Relaxed crystal structures

MgBe3S4 (I-42m), relaxed in r2SCAN:
{"group": "I-42m", "cell": {"a": 5.093, "c": 10.044}, "sites": [["Mg", "2a", 0, 0, 0], ["Be", "2b", 0, 0, 0.5], ["Be", "4d", 0, 0.5, 0.25], ["S", "8i", 0.2733, 0.2733, 0.1344]]}

Be3CoS4 (P-43m), relaxed in r2SCAN:
{"group": "P-43m", "cell": {"a": 4.982}, "sites": [["Be", "3c", 0, 0.5, 0.5], ["Co", "1a", 0, 0, 0], ["S", "4e", 0.2607, 0.2607, 0.2607]]}

Be3CoS4 (I-42m), relaxed in r2SCAN:
{"group": "I-42m", "cell": {"a": 4.983, "c": 9.936}, "sites": [["Co", "2a", 0, 0, 0], ["Be", "2b", 0, 0, 0.5], ["Be", "4d", 0, 0.5, 0.25], ["S", "8i", 0.2638, 0.2638, 0.1305]]}

Zn3CoS4 (I-42m), relaxed in r2SCAN:
{"group": "I-42m", "cell": {"a": 5.368, "c": 10.72}, "sites": [["Co", "2a", 0, 0, 0], ["Zn", "2b", 0, 0, 0.5], ["Zn", "4d", 0, 0.5, 0.25], ["S", "8i", 0.2468, 0.2468, 0.1237]]}

ZnCo3S4 (I-42m), relaxed in r2SCAN:
{"group": "I-42m", "cell": {"a": 5.284, "c": 10.536}, "sites": [["Zn", "2a", 0, 0, 0], ["Co", "2b", 0, 0, 0.5], ["Co", "4d", 0, 0.5, 0.25], ["S", "8i", 0.255, 0.255, 0.1267]]}

Be3MnS4 (I-42m), relaxed in r2SCAN:
{"group": "I-42m", "cell": {"a": 5.068, "c": 10.033}, "sites": [["Mn", "2a", 0, 0, 0], ["Be", "2b", 0, 0, 0.5], ["Be", "4d", 0, 0.5, 0.25], ["S", "8i", 0.2718, 0.2718, 0.1337]]}

Be3CoS4 (Pmn21), relaxed in r2SCAN:
{"group": "Pmn2_1", "cell": {"a": 7.027, "b": 6.085, "c": 5.784}, "sites": [["Co", "2a", 0, 0.8357, 0], ["Be", "2a", 0, 0.1744, 0.5008], ["Be", "4b", 0.2506, 0.3357, 0.0003], ["S", "2a", 0, 0.8393, 0.3968], ["S", "2a", 0, 0.1885, 0.8673], ["S", "4b", 0.263, 0.6581, 0.8669]]}

Be3CoS4 (I-42m), relaxed in r2SCAN:
{"group": "I-42m", "cell": {"a": 4.983, "c": 19.89}, "sites": [["Co", "4e", 0, 0, 0.1263], ["Be", "4e", 0, 0, 0.3758], ["Be", "4c", 0, 0.5, 0], ["Be", "4d", 0, 0.5, 0.25], ["S", "8i", 0.2652, 0.2652, 0.1903], ["S", "8i", 0.2597, 0.2597, 0.9401]]}

Be3CoS4 (P3m1), relaxed in r2SCAN:
{"group": "P3m1", "cell": {"a": 3.489, "c": 23.101}, "sites": [["Be", "1a", 0, 0, 0], ["Be", "1a", 0, 0, 0.2428], ["Be", "1a", 0, 0, 0.6066], ["Be", "1b", "1/3", "2/3", 0.1214], ["Be", "1b", "1/3", "2/3", 0.485], ["Be", "1c", "2/3", "1/3", 0.3639], ["Co", "1b", "1/3", "2/3", 0.7354], ["Co", "1c", "2/3", "1/3", 0.8704], ["S", "1a", 0, 0, 0.1512], ["S", "1a", 0, 0, 0.5146], ["S", "1a", 0, 0, 0.9086], ["S", "1b", "1/3", "2/3", 0.0293], ["S", "1b", "1/3", "2/3", 0.3934], ["S", "1b", "1/3", "2/3", 0.6365], ["S", "1c", "2/3", "1/3", 0.2723], ["S", "1c", "2/3", "1/3", 0.7732]]}
